Relaxed surfaces of ZrHf3N4 (Pm-3m)

Miller indices refer to the conventional cell with roughly a = 4.5 Å. A slab's termination, or an adsorbate's site, needn't be the most stable one. Unless it was free, the lattice is the bulk crystal's, which may come from another functional.

A (100) slab (6 Hf, 8 N and 2 Zr atoms), relaxed in r2SCAN with the first 8 atoms held:
16
Lattice="4.5408 0 0 0 4.5408 0 0 0 21.8112" pbc="T T F"
N 2.27 0 6.206
N 0 2.27 6.206
Zr 0 0 6.342
Hf 2.27 2.27 6.373
N 0 0 8.52
Hf 2.27 0 8.52
Hf 0 2.27 8.52
N 2.27 2.27 8.52
Zr 0 0 10.781
N 2.27 0 10.819
N 0 2.27 10.819
Hf 2.27 2.27 10.758
Hf 2.27 0 12.947
Hf 0 2.27 12.947
N 0 0 13.15
N 2.27 2.27 13.088

A (100) slab (6 Hf, 8 N and 2 Zr atoms), relaxed in r2SCAN with the first 8 atoms held:
16
Lattice="4.5408 0 0 0 4.5408 0 0 0 21.8112" pbc="T T F"
N 0 0 6.158
N 2.27 2.27 6.211
Hf 2.27 0 6.371
Hf 0 2.27 6.371
Zr 0 0 8.52
N 2.27 0 8.52
N 0 2.27 8.52
Hf 2.27 2.27 8.52
N 0 0 10.825
Hf 2.27 0 10.76
Hf 0 2.27 10.76
N 2.27 2.27 10.823
Hf 2.27 2.27 12.947
Zr 0 0 12.978
N 2.27 0 13.094
N 0 2.27 13.094

A (100) slab with H added as an adsorbate (1 H, 12 Hf, 16 N and 4 Zr atoms), relaxed in r2SCAN with the first 16 atoms held:
33
Lattice="4.5408 4.5408 0 -4.5408 4.5408 0 0 0 21.8112" pbc="T T F"
N 0 0 6.158
N -2.27 2.27 6.211
N 2.27 2.27 6.211
N 0 4.541 6.158
Hf 0 2.27 6.371
Hf -2.27 4.541 6.371
Hf 2.27 4.541 6.371
Hf 0 6.811 6.371
Zr 0 0 8.52
Hf -2.27 2.27 8.52
N 0 2.27 8.52
Hf 2.27 2.27 8.52
N -2.27 4.541 8.52
Zr 0 4.541 8.52
N 2.27 4.541 8.52
N 0 6.811 8.52
N 0 0 10.838
N -2.27 2.27 10.842
Hf 0.029 2.27 10.761
N 2.27 2.27 10.82
N 0 4.541 10.838
Hf 2.27 4.512 10.761
Hf -2.27 4.57 10.761
Hf -0.029 6.811 10.761
Hf -2.27 2.271 12.94
Zr 0 0 12.999
N -0.014 2.27 13.05
N -2.27 4.527 13.05
Zr 0 4.541 12.999
N 0.014 6.811 13.05
N 2.27 4.555 13.05
Hf -2.27 6.81 13.172
H 2.27 2.271 15.068

A (100) slab with H added as an adsorbate (1 H, 12 Hf, 16 N and 4 Zr atoms), relaxed in r2SCAN with the first 16 atoms held:
33
Lattice="4.5408 4.5408 0 -4.5408 4.5408 0 0 0 21.8112" pbc="T T F"
N 0 2.27 6.206
N -2.27 4.541 6.206
N 2.27 4.541 6.206
N 0 6.811 6.206
Zr 0 0 6.342
Zr 0 4.541 6.342
Hf -2.27 2.27 6.373
Hf 2.27 2.27 6.373
N 0 0 8.52
N -2.27 2.27 8.52
Hf 0 2.27 8.52
N 2.27 2.27 8.52
Hf -2.27 4.541 8.52
N 0 4.541 8.52
Hf 2.27 4.541 8.52
Hf 0 6.811 8.52
Zr 0 0.026 10.777
Hf -2.236 2.27 10.761
N 0 2.27 10.818
Hf 2.236 2.27 10.761
N -2.27 4.541 10.83
Zr 0 4.515 10.777
N 2.27 4.541 10.83
N 0 6.811 10.842
Hf 0 6.811 12.943
Hf -2.27 4.54 12.965
Hf 2.271 4.541 12.965
N -2.261 6.811 13.048
N 2.263 6.811 13.049
N 0.001 4.556 13.102
N 0.001 9.066 13.102
Hf 0.001 2.27 13.191
H 0.004 2.27 15.078

A (100) slab with N added as an adsorbate (12 Hf, 17 N and 4 Zr atoms), relaxed in r2SCAN with the first 16 atoms held:
33
Lattice="4.5408 4.5408 0 -4.5408 4.5408 0 0 0 21.8112" pbc="T T F"
N 0 0 6.158
N -2.27 2.27 6.211
N 2.27 2.27 6.211
N 0 4.541 6.158
Hf 0 2.27 6.371
Hf -2.27 4.541 6.371
Hf 2.27 4.541 6.371
Hf 0 6.811 6.371
Zr 0 0 8.52
Hf -2.27 2.27 8.52
N 0 2.27 8.52
Hf 2.27 2.27 8.52
N -2.27 4.541 8.52
Zr 0 4.541 8.52
N 2.27 4.541 8.52
N 0 6.811 8.52
Hf 2.311 4.502 10.73
Hf -0.039 6.852 10.73
Hf 0.046 2.222 10.75
N -2.255 2.286 10.832
Hf -2.319 4.586 10.75
N 0.006 0.006 10.898
N 2.265 2.265 10.899
N -0.017 4.524 10.855
Hf -2.263 2.278 12.911
N 2.179 4.648 12.861
N 0.107 6.72 12.861
Zr -0.001 4.54 12.958
N -0.021 2.277 13.116
N -2.263 4.52 13.116
Hf 2.338 2.338 13.331
Zr 4.407 4.407 13.449
N 3.341 3.341 14.728

A (100) slab with N added as an adsorbate (12 Hf, 17 N and 4 Zr atoms), relaxed in r2SCAN with the first 16 atoms held:
33
Lattice="4.5408 4.5408 0 -4.5408 4.5408 0 0 0 21.8112" pbc="T T F"
N 0 2.27 6.206
N -2.27 4.541 6.206
N 2.27 4.541 6.206
N 0 6.811 6.206
Zr 0 0 6.342
Zr 0 4.541 6.342
Hf -2.27 2.27 6.373
Hf 2.27 2.27 6.373
N 0 0 8.52
N -2.27 2.27 8.52
Hf 0 2.27 8.52
N 2.27 2.27 8.52
Hf -2.27 4.541 8.52
N 0 4.541 8.52
Hf 2.27 4.541 8.52
Hf 0 6.811 8.52
Hf 2.224 2.317 10.735
Zr 0.038 4.503 10.742
Zr -0.045 0.045 10.757
Hf -2.22 2.22 10.76
N -2.282 4.524 10.843
N 0.017 6.823 10.843
N -0.007 2.266 10.894
N 2.274 4.548 10.894
Hf -2.277 4.541 12.927
N -0.119 4.66 12.902
N -2.168 6.709 12.862
Hf -0.001 6.818 12.927
N -2.287 2.287 13.11
N -4.525 4.525 13.165
Hf 0.103 2.37 13.372
Hf 2.17 4.438 13.372
N 1.141 3.4 14.705

A (100) slab (12 Hf, 16 N and 4 Zr atoms), relaxed in r2SCAN with the first 16 atoms held:
32
Lattice="4.5408 4.5408 0 -4.5408 4.5408 0 0 0 21.8112" pbc="T T F"
N 0 0 6.158
N -2.27 2.27 6.211
N 2.27 2.27 6.211
N 0 4.541 6.158
Hf 0 2.27 6.371
Hf -2.27 4.541 6.371
Hf 2.27 4.541 6.371
Hf 0 6.811 6.371
Zr 0 0 8.52
Hf -2.27 2.27 8.52
N 0 2.27 8.52
Hf 2.27 2.27 8.52
N -2.27 4.541 8.52
Zr 0 4.541 8.52
N 2.27 4.541 8.52
N 0 6.811 8.52
N 0 0 10.827
Hf -0.001 2.271 10.753
N 2.269 2.269 10.821
Hf -2.27 4.54 10.753
N -0.002 4.539 10.822
Hf 2.268 4.54 10.756
Hf -0.001 6.809 10.756
N 2.27 6.811 10.82
Hf 2.271 2.271 12.946
Hf 2.269 6.81 12.944
Zr 0 4.54 12.974
Zr 4.539 4.539 12.976
N -0.002 2.269 13.08
N -2.272 4.539 13.08
N 2.27 4.54 13.082
N -0.001 6.811 13.082
